Relaxed structures from a DFT study of the recoil ejection of Mg from the surface of bare MgO(100)

They can include metastable forms, forms that only their symmetry keeps from distorting, and reference structures, such as a clean host or a free molecule. Many lattices were held, and may come from another functional. Learned potentials proposed many of the starting structures, and made any amorphous part.

A slab (48 Mg and 48 O atoms), relaxed in r2SCAN with the first 32 atoms held:
96
Lattice="11.8655 0 0 0 11.8655 0 0 0 18.2" pbc="T T F"
O 1.464 1.476 2
O 4.431 1.476 2
O 7.397 1.476 2
O 10.364 1.476 2
Mg 2.948 2.96 2.04
Mg 5.915 2.96 2.04
Mg 8.881 2.96 2.04
Mg 11.847 2.96 2.04
O 1.464 4.442 2
O 4.431 4.442 2
O 7.397 4.442 2
O 10.364 4.442 2
Mg 2.948 5.926 2.04
Mg 5.915 5.926 2.04
Mg 8.881 5.926 2.04
Mg 11.847 5.926 2.04
O 1.464 7.408 2
O 4.431 7.408 2
O 7.397 7.408 2
O 10.364 7.408 2
Mg 2.948 8.892 2.04
Mg 5.915 8.892 2.04
Mg 8.881 8.892 2.04
Mg 11.847 8.892 2.04
O 1.464 10.375 2
O 4.431 10.375 2
O 7.397 10.375 2
O 10.364 10.375 2
Mg 2.948 11.859 2.04
Mg 5.915 11.859 2.04
Mg 8.881 11.859 2.04
Mg 11.847 11.859 2.04
Mg 1.465 1.476 4.121
Mg 4.431 1.476 4.121
Mg 7.397 1.476 4.121
Mg 10.364 1.476 4.121
O 2.948 2.959 4.121
O 5.914 2.959 4.121
O 8.881 2.959 4.121
O 11.847 2.959 4.121
Mg 1.465 4.442 4.121
Mg 4.431 4.442 4.121
Mg 7.397 4.442 4.121
Mg 10.364 4.442 4.121
O 2.948 5.925 4.121
O 5.914 5.926 4.121
O 8.881 5.926 4.121
O 11.847 5.925 4.121
Mg 1.465 7.409 4.121
Mg 4.431 7.409 4.121
Mg 7.397 7.409 4.121
Mg 10.364 7.409 4.121
O 2.948 8.892 4.121
O 5.914 8.892 4.121
O 8.881 8.892 4.121
O 11.847 8.892 4.121
Mg 1.465 10.375 4.121
Mg 4.431 10.375 4.121
Mg 7.397 10.375 4.121
Mg 10.364 10.375 4.121
O 2.948 11.858 4.121
O 5.914 11.858 4.121
O 8.881 11.858 4.121
O 11.847 11.858 4.121
O 1.465 1.476 6.241
O 4.431 1.476 6.241
O 7.397 1.476 6.242
O 10.364 1.476 6.242
Mg 2.948 2.959 6.2
Mg 5.914 2.959 6.2
Mg 8.881 2.959 6.2
Mg 11.847 2.959 6.2
O 1.465 4.442 6.241
O 4.431 4.442 6.242
O 7.397 4.442 6.242
O 10.364 4.442 6.242
Mg 2.948 5.925 6.2
Mg 5.914 5.925 6.2
Mg 8.881 5.925 6.2
Mg 11.847 5.925 6.2
O 1.465 7.408 6.241
O 4.431 7.409 6.241
O 7.398 7.409 6.242
O 10.364 7.409 6.241
Mg 2.948 8.892 6.2
Mg 5.914 8.892 6.2
Mg 8.881 8.892 6.2
Mg 11.847 8.892 6.2
O 1.465 10.375 6.241
O 4.431 10.375 6.242
O 7.397 10.375 6.242
O 10.364 10.375 6.241
Mg 2.948 11.858 6.2
Mg 5.914 11.858 6.2
Mg 8.881 11.858 6.2
Mg 11.847 11.858 6.2
